Relaxed crystal structures

ZrMnAs (P-62m), relaxed in r2SCAN:
{"group": "P-62m", "cell": {"a": 6.815, "c": 3.741}, "sites": [["Zr", "3f", 0.4073, 0, 0], ["Mn", "3g", 0.7532, 0, 0.5], ["As", "1a", 0, 0, 0], ["As", "2d", "1/3", "2/3", 0.5]]}

ScMnAs (P-62m), relaxed in r2SCAN:
{"group": "P-62m", "cell": {"a": 6.782, "c": 3.806}, "sites": [["Sc", "3f", 0.4072, 0, 0], ["Mn", "3g", 0.7539, 0, 0.5], ["As", "1a", 0, 0, 0], ["As", "2d", "1/3", "2/3", 0.5]]}

ZrFeAs (P-62m), relaxed in r2SCAN:
{"group": "P-62m", "cell": {"a": 6.709, "c": 3.655}, "sites": [["Zr", "3f", 0.4056, 0, 0], ["Fe", "3g", 0.7483, 0, 0.5], ["As", "1a", 0, 0, 0], ["As", "2d", "1/3", "2/3", 0.5]]}

Zr3Mn3BAs2 (P-62m), relaxed in r2SCAN:
{"group": "P-62m", "cell": {"a": 6.702, "c": 3.625}, "sites": [["Zr", "3f", 0.3955, 0, 0], ["Mn", "3g", 0.7726, 0, 0.5], ["B", "1a", 0, 0, 0], ["As", "2d", "1/3", "2/3", 0.5]]}

Hf3Mn3BAs2 (P-62m), relaxed in r2SCAN:
{"group": "P-62m", "cell": {"a": 6.624, "c": 3.584}, "sites": [["Hf", "3f", 0.393, 0, 0], ["Mn", "3g", 0.7706, 0, 0.5], ["B", "1a", 0, 0, 0], ["As", "2d", "1/3", "2/3", 0.5]]}

Zr3Mn3SiAs2 (P-62m), relaxed in r2SCAN:
{"group": "P-62m", "cell": {"a": 6.726, "c": 3.803}, "sites": [["Zr", "3f", 0.412, 0, 0], ["Mn", "3g", 0.7619, 0, 0.5], ["Si", "1a", 0, 0, 0], ["As", "2d", "1/3", "2/3", 0.5]]}

VRhAs (P-62m), relaxed in r2SCAN:
{"group": "P-62m", "cell": {"a": 6.342, "c": 3.803}, "sites": [["V", "3f", 0.412, 0, 0], ["Rh", "3g", 0.7443, 0, 0.5], ["As", "1a", 0, 0, 0], ["As", "2d", "1/3", "2/3", 0.5]]}

Sc3Mn3SiAs2 (P-62m), relaxed in r2SCAN:
{"group": "P-62m", "cell": {"a": 6.713, "c": 3.793}, "sites": [["Sc", "3f", 0.4076, 0, 0], ["Mn", "3g", 0.7672, 0, 0.5], ["Si", "1a", 0, 0, 0], ["As", "2d", "1/3", "2/3", 0.5]]}

Zr3Mn3BeAs2 (P-62m), relaxed in r2SCAN:
{"group": "P-62m", "cell": {"a": 6.708, "c": 3.723}, "sites": [["Zr", "3f", 0.4038, 0, 0], ["Mn", "3g", 0.7691, 0, 0.5], ["Be", "1a", 0, 0, 0], ["As", "2d", "1/3", "2/3", 0.5]]}

Zr3Mn3AlAs2 (P-62m), relaxed in r2SCAN:
{"group": "P-62m", "cell": {"a": 6.776, "c": 3.846}, "sites": [["Zr", "3f", 0.4187, 0, 0], ["Mn", "3g", 0.7579, 0, 0.5], ["Al", "1a", 0, 0, 0], ["As", "2d", "1/3", "2/3", 0.5]]}

ZrVAs (P-62m), relaxed in r2SCAN:
{"group": "P-62m", "cell": {"a": 6.947, "c": 3.621}, "sites": [["Zr", "3f", 0.4054, 0, 0], ["V", "3g", 0.7496, 0, 0.5], ["As", "1a", 0, 0, 0], ["As", "2d", "1/3", "2/3", 0.5]]}
